Relaxed crystal structures

Ta2Fe3Ge (P63/mmc), relaxed in r2SCAN:
{"group": "P6_3/mmc", "cell": {"a": 4.84, "c": 8.063}, "sites": [["Ta", "4f", "1/3", "2/3", 0.0649], ["Fe", "6h", 0.828, 0.656, 0.25], ["Ge", "2a", 0, 0, 0]]}
